Relaxed structures: P4/mmm Ca3BN3(110) on P63mc MgTe(11-20)

3 cells of Ca3BN3(110) on 2 of MgTe(11-20), with [001] along [1-100]; the film is strained by −1.1% and −2.6% in the plane and +1.2% along its normal. The learned potential PET-MAD placed the film on the substrate, for up to three pairs of terminations. DFT then relaxed up to 6 Å on each side of the interface, with the rest of the substrate held and the rest of the film rigid, and the same atoms of each slab alone.

The interface (27 B, 81 Ca, 32 Mg, 81 N and 32 Te atoms), relaxed in r2SCAN+rVV10:
253
Lattice="0 7.8884 0 -14.8723 0 0 0 0 53.76" pbc="T T F"
Te -10.298 1.471 7.345
Te -2.862 1.471 7.345
Te -14.012 6.427 7.348
Te -6.576 6.427 7.348
Mg -7.759 0.871 8.066
Mg -0.322 0.871 8.066
Mg -11.473 7.025 8.069
Mg -4.037 7.025 8.069
Mg -11.101 2.609 9.731
Mg -3.665 2.609 9.731
Mg -14.816 5.284 9.729
Mg -7.38 5.284 9.729
Te -13.922 2.617 9.802
Te -6.485 2.617 9.802
Te -10.201 5.275 9.799
Te -2.765 5.275 9.799
Mg -14.852 1.315 12.078
Te -10.208 1.315 12.078
Mg -7.416 1.315 12.078
Te -2.772 1.315 12.078
Te -13.926 6.574 12.078
Mg -11.134 6.574 12.078
Te -6.49 6.574 12.078
Mg -3.698 6.574 12.078
Te -13.926 2.63 14.355
Mg -11.134 2.63 14.355
Te -6.49 2.63 14.355
Mg -3.698 2.63 14.355
Mg -14.852 5.259 14.355
Te -10.208 5.259 14.355
Mg -7.416 5.259 14.355
Te -2.772 5.259 14.355
Mg -14.852 1.315 16.633
Te -10.208 1.315 16.633
Mg -7.416 1.315 16.633
Te -2.772 1.315 16.633
Te -13.926 6.574 16.633
Mg -11.134 6.574 16.633
Te -6.49 6.574 16.633
Mg -3.698 6.574 16.633
Te -6.483 2.651 18.795
Te -13.904 2.635 18.877
Mg -3.688 2.657 18.921
Mg -7.511 5.218 18.851
Te -2.656 5.265 18.903
Mg -11.115 2.604 18.986
Mg -14.706 5.309 18.969
Te -10.3 5.284 18.976
Mg -7.635 1.115 20.788
Mg -3.866 6.754 20.901
Mg -0.025 1.359 21.137
Te -6.558 6.497 21.078
Te -2.813 1.393 21.238
Te -10.343 1.391 21.42
Mg -11.003 6.546 21.392
Te -13.908 6.609 21.375
Mg -0.823 4.871 22.623
Te -6.441 2.374 22.903
Te -14.364 2.716 23.423
Te -3.41 5.506 23.376
Te -9.486 5.491 23.483
Mg -6.654 5.045 23.634
Mg -3.784 2.515 23.696
Mg -9.106 2.597 23.771
N -3.841 2.206 25.697
N -9.037 2.206 25.762
Ca -13.875 0.111 25.854
N -6.452 4.848 25.858
Ca -9.033 7.838 25.909
Ca -3.857 7.855 25.936
Ca -6.46 2.156 26.041
B -6.439 6.195 26.043
Ca -1.366 2.197 26.234
Ca -13.859 4.339 26.177
Ca -3.854 4.398 26.217
N -11.461 7.528 26.221
N -6.429 7.518 26.216
N -1.428 7.522 26.224
Ca -11.487 2.188 26.314
Ca -9.067 4.414 26.272
B -11.472 6.18 26.27
B -1.418 6.175 26.252
N -1.425 4.837 26.393
N -13.831 2.166 26.51
N -11.475 4.85 26.46
N -6.435 2.211 28.501
Ca -6.443 4.412 28.644
N -8.914 7.464 28.645
N -3.967 7.466 28.642
Ca -1.444 7.824 28.647
Ca -6.442 7.861 28.606
N -11.296 2.155 28.717
N -1.58 2.163 28.687
Ca -1.448 4.386 28.742
N -8.883 4.777 28.727
N -4.003 4.778 28.695
B -8.904 6.124 28.684
B -3.98 6.125 28.665
Ca -11.445 7.814 28.653
Ca -13.884 2.126 28.774
Ca -8.937 2.131 28.755
Ca -3.944 2.139 28.757
Ca -11.449 4.38 28.775
N -13.889 4.74 28.805
B -13.885 6.083 28.771
N -13.883 7.422 28.784
N -13.879 2.141 31.23
Ca -11.4 2.142 31.23
N -8.922 2.141 31.23
Ca -6.443 2.142 31.23
N -3.964 2.141 31.23
Ca -1.485 2.142 31.23
Ca -13.878 4.352 31.23
Ca -8.921 4.352 31.23
Ca -3.964 4.352 31.23
N -11.4 4.745 31.231
N -6.442 4.745 31.231
N -1.485 4.745 31.231
B -11.4 6.085 31.23
B -6.442 6.085 31.23
B -1.485 6.085 31.23
N -11.4 7.426 31.23
N -6.442 7.426 31.23
N -1.485 7.426 31.23
Ca -13.879 7.819 31.23
Ca -8.921 7.819 31.23
Ca -3.964 7.819 31.23
Ca -13.879 2.142 33.767
N -11.4 2.141 33.767
Ca -8.921 2.142 33.767
N -6.443 2.141 33.767
Ca -3.964 2.142 33.767
N -1.485 2.141 33.767
Ca -11.4 4.352 33.767
Ca -6.442 4.352 33.767
Ca -1.485 4.352 33.767
N -13.878 4.745 33.768
N -8.921 4.745 33.768
N -3.963 4.745 33.768
B -13.878 6.085 33.767
B -8.921 6.085 33.767
B -3.964 6.085 33.767
N -13.879 7.426 33.767
N -8.921 7.426 33.767
N -3.964 7.426 33.767
Ca -11.4 7.819 33.767
Ca -6.443 7.819 33.767
Ca -1.485 7.819 33.767
N -13.879 2.141 36.304
Ca -11.4 2.142 36.303
N -8.922 2.141 36.304
Ca -6.443 2.142 36.303
N -3.964 2.141 36.304
Ca -1.485 2.142 36.303
Ca -13.878 4.352 36.304
Ca -8.921 4.352 36.304
Ca -3.964 4.352 36.304
N -11.4 4.745 36.304
N -6.442 4.745 36.304
N -1.485 4.745 36.304
B -11.4 6.085 36.304
B -6.442 6.085 36.304
B -1.485 6.085 36.304
N -11.4 7.426 36.304
N -6.442 7.426 36.304
N -1.485 7.426 36.304
Ca -13.879 7.819 36.304
Ca -8.921 7.819 36.304
Ca -3.964 7.819 36.304
Ca -13.879 2.142 38.84
N -11.4 2.141 38.841
Ca -8.921 2.142 38.84
N -6.443 2.141 38.841
Ca -3.964 2.142 38.84
N -1.485 2.141 38.841
Ca -11.4 4.352 38.841
Ca -6.442 4.352 38.841
Ca -1.485 4.352 38.841
N -13.878 4.745 38.841
N -8.921 4.745 38.841
N -3.963 4.745 38.841
B -13.878 6.085 38.84
B -8.921 6.085 38.84
B -3.964 6.085 38.84
N -13.879 7.426 38.84
N -8.921 7.426 38.84
N -3.964 7.426 38.84
Ca -11.4 7.819 38.84
Ca -6.443 7.819 38.84
Ca -1.485 7.819 38.84
N -13.879 2.141 41.377
Ca -11.4 2.142 41.377
N -8.922 2.141 41.377
Ca -6.443 2.142 41.377
N -3.964 2.141 41.377
Ca -1.485 2.142 41.377
Ca -13.878 4.352 41.377
Ca -8.921 4.352 41.377
Ca -3.964 4.352 41.377
N -11.4 4.745 41.378
N -6.442 4.745 41.378
N -1.485 4.745 41.378
B -11.4 6.085 41.377
B -6.442 6.085 41.377
B -1.485 6.085 41.377
N -11.4 7.426 41.377
N -6.442 7.426 41.377
N -1.485 7.426 41.377
Ca -13.879 7.819 41.377
Ca -8.921 7.819 41.377
Ca -3.964 7.819 41.377
Ca -13.878 2.139 43.865
N -11.4 2.139 43.896
Ca -8.921 2.139 43.865
N -6.442 2.139 43.896
Ca -3.963 2.139 43.865
N -1.485 2.139 43.896
Ca -11.4 4.369 43.911
Ca -6.442 4.369 43.911
Ca -1.485 4.369 43.911
N -13.881 4.745 43.901
N -8.923 4.745 43.901
N -3.966 4.745 43.901
B -13.877 6.084 43.906
B -8.92 6.084 43.906
B -3.962 6.084 43.906
N -13.876 7.424 43.895
N -8.919 7.424 43.895
N -3.961 7.424 43.895
Ca -11.398 7.798 43.908
Ca -6.441 7.798 43.908
Ca -1.483 7.798 43.908
N -13.881 2.134 46.333
Ca -11.397 2.137 46.306
N -8.924 2.134 46.333
Ca -6.44 2.137 46.306
N -3.966 2.134 46.333
Ca -1.482 2.137 46.306
N -11.404 4.73 46.394
N -6.447 4.73 46.394
N -1.489 4.73 46.394
B -11.399 6.076 46.443
B -6.442 6.076 46.443
B -1.484 6.076 46.443
N -11.397 7.421 46.384
N -6.439 7.421 46.384
N -1.482 7.421 46.384
Ca -13.877 4.301 46.454
Ca -8.92 4.301 46.454
Ca -3.962 4.301 46.454
Ca -13.876 7.859 46.451
Ca -8.919 7.859 46.451
Ca -3.961 7.859 46.451

The strained slab of P4/mmm Ca3BN3(110) alone (27 B, 81 Ca and 81 N atoms), relaxed in r2SCAN+rVV10:
189
Lattice="0 7.8884 0 -14.8723 0 0 0 0 33.6" pbc="T T F"
Ca -13.892 4.315 6.655
Ca -8.934 4.315 6.655
Ca -3.977 4.315 6.655
N -11.413 4.742 6.721
N -6.456 4.742 6.721
N -1.498 4.742 6.721
B -11.413 6.09 6.671
B -6.455 6.09 6.671
B -1.498 6.09 6.67
N -11.412 7.438 6.723
N -6.455 7.438 6.723
N -1.497 7.438 6.723
Ca -13.891 7.866 6.656
Ca -8.934 7.866 6.656
Ca -3.976 7.866 6.656
N -13.892 2.147 6.766
Ca -11.413 2.147 6.791
N -8.934 2.147 6.766
Ca -6.455 2.147 6.791
N -3.977 2.146 6.766
Ca -1.498 2.147 6.791
Ca -13.892 2.148 9.235
N -11.413 2.148 9.19
Ca -8.934 2.148 9.235
N -6.456 2.148 9.19
Ca -3.977 2.148 9.235
N -1.498 2.148 9.19
Ca -11.413 4.372 9.195
Ca -6.455 4.372 9.195
Ca -1.498 4.372 9.195
N -13.892 4.75 9.193
N -8.934 4.749 9.193
N -3.977 4.749 9.193
B -13.892 6.092 9.188
B -8.934 6.092 9.188
B -3.977 6.092 9.188
N -13.891 7.434 9.194
N -8.934 7.434 9.194
N -3.976 7.434 9.194
Ca -11.413 7.812 9.196
Ca -6.455 7.812 9.196
Ca -1.498 7.812 9.196
N -13.892 2.148 11.726
Ca -11.413 2.149 11.726
N -8.935 2.148 11.726
Ca -6.456 2.149 11.726
N -3.977 2.148 11.726
Ca -1.498 2.149 11.726
Ca -13.891 4.359 11.726
Ca -8.934 4.359 11.726
Ca -3.977 4.359 11.726
N -11.413 4.752 11.727
N -6.455 4.752 11.727
N -1.498 4.752 11.727
B -11.413 6.092 11.726
B -6.455 6.092 11.726
B -1.498 6.092 11.726
N -11.413 7.433 11.726
N -6.455 7.433 11.726
N -1.498 7.433 11.726
Ca -13.892 7.826 11.726
Ca -8.934 7.826 11.726
Ca -3.977 7.826 11.726
Ca -13.892 2.149 14.263
N -11.413 2.148 14.263
Ca -8.934 2.149 14.263
N -6.456 2.148 14.263
Ca -3.977 2.149 14.263
N -1.498 2.148 14.263
Ca -11.413 4.359 14.263
Ca -6.455 4.359 14.263
Ca -1.498 4.359 14.263
N -13.891 4.752 14.264
N -8.934 4.752 14.264
N -3.977 4.752 14.264
B -13.891 6.092 14.263
B -8.934 6.092 14.263
B -3.977 6.092 14.263
N -13.892 7.433 14.263
N -8.934 7.433 14.263
N -3.977 7.433 14.263
Ca -11.413 7.826 14.263
Ca -6.456 7.826 14.263
Ca -1.498 7.826 14.263
N -13.892 2.148 16.8
Ca -11.413 2.149 16.799
N -8.935 2.148 16.8
Ca -6.456 2.149 16.799
N -3.977 2.148 16.8
Ca -1.498 2.149 16.799
Ca -13.891 4.359 16.8
Ca -8.934 4.359 16.8
Ca -3.977 4.359 16.8
N -11.413 4.752 16.8
N -6.455 4.752 16.8
N -1.498 4.752 16.8
B -11.413 6.092 16.799
B -6.455 6.092 16.799
B -1.498 6.092 16.799
N -11.413 7.433 16.8
N -6.455 7.433 16.8
N -1.498 7.433 16.8
Ca -13.892 7.826 16.8
Ca -8.934 7.826 16.8
Ca -3.977 7.826 16.8
Ca -13.892 2.149 19.336
N -11.413 2.148 19.336
Ca -8.934 2.149 19.336
N -6.456 2.148 19.336
Ca -3.977 2.149 19.336
N -1.498 2.148 19.336
Ca -11.413 4.359 19.336
Ca -6.455 4.359 19.336
Ca -1.498 4.359 19.336
N -13.891 4.752 19.337
N -8.934 4.752 19.337
N -3.977 4.752 19.337
B -13.891 6.092 19.336
B -8.934 6.092 19.336
B -3.977 6.092 19.336
N -13.892 7.433 19.336
N -8.934 7.433 19.336
N -3.977 7.433 19.336
Ca -11.413 7.826 19.336
Ca -6.456 7.826 19.336
Ca -1.498 7.826 19.336
N -13.892 2.148 21.873
Ca -11.413 2.149 21.873
N -8.935 2.148 21.873
Ca -6.456 2.149 21.873
N -3.977 2.148 21.873
Ca -1.498 2.149 21.873
Ca -13.891 4.359 21.873
Ca -8.934 4.359 21.873
Ca -3.977 4.359 21.873
N -11.413 4.752 21.873
N -6.455 4.752 21.873
N -1.498 4.752 21.873
B -11.413 6.092 21.873
B -6.455 6.092 21.873
B -1.498 6.092 21.873
N -11.413 7.433 21.873
N -6.455 7.433 21.873
N -1.498 7.433 21.873
Ca -13.892 7.826 21.873
Ca -8.934 7.826 21.873
Ca -3.977 7.826 21.873
Ca -13.891 2.146 24.361
N -11.413 2.146 24.392
Ca -8.934 2.146 24.361
N -6.455 2.146 24.392
Ca -3.977 2.146 24.361
N -1.498 2.146 24.392
Ca -11.413 4.376 24.407
Ca -6.455 4.376 24.407
Ca -1.498 4.376 24.407
N -13.894 4.752 24.397
N -8.936 4.752 24.397
N -3.979 4.752 24.397
B -13.89 6.091 24.402
B -8.933 6.091 24.402
B -3.975 6.091 24.402
N -13.889 7.431 24.391
N -8.932 7.431 24.391
N -3.974 7.431 24.391
Ca -11.411 7.805 24.404
Ca -6.454 7.805 24.404
Ca -1.496 7.805 24.404
N -13.894 2.141 26.829
Ca -11.41 2.144 26.802
N -8.937 2.141 26.829
Ca -6.453 2.144 26.802
N -3.979 2.141 26.829
Ca -1.496 2.144 26.802
Ca -13.89 4.308 26.95
Ca -8.933 4.308 26.95
Ca -3.975 4.308 26.95
N -11.417 4.737 26.89
N -6.46 4.737 26.89
N -1.502 4.737 26.89
B -11.412 6.083 26.939
B -6.455 6.083 26.939
B -1.497 6.083 26.939
N -11.41 7.428 26.88
N -6.452 7.428 26.88
N -1.495 7.428 26.88
Ca -13.889 7.866 26.947
Ca -8.932 7.866 26.947
Ca -3.974 7.866 26.947
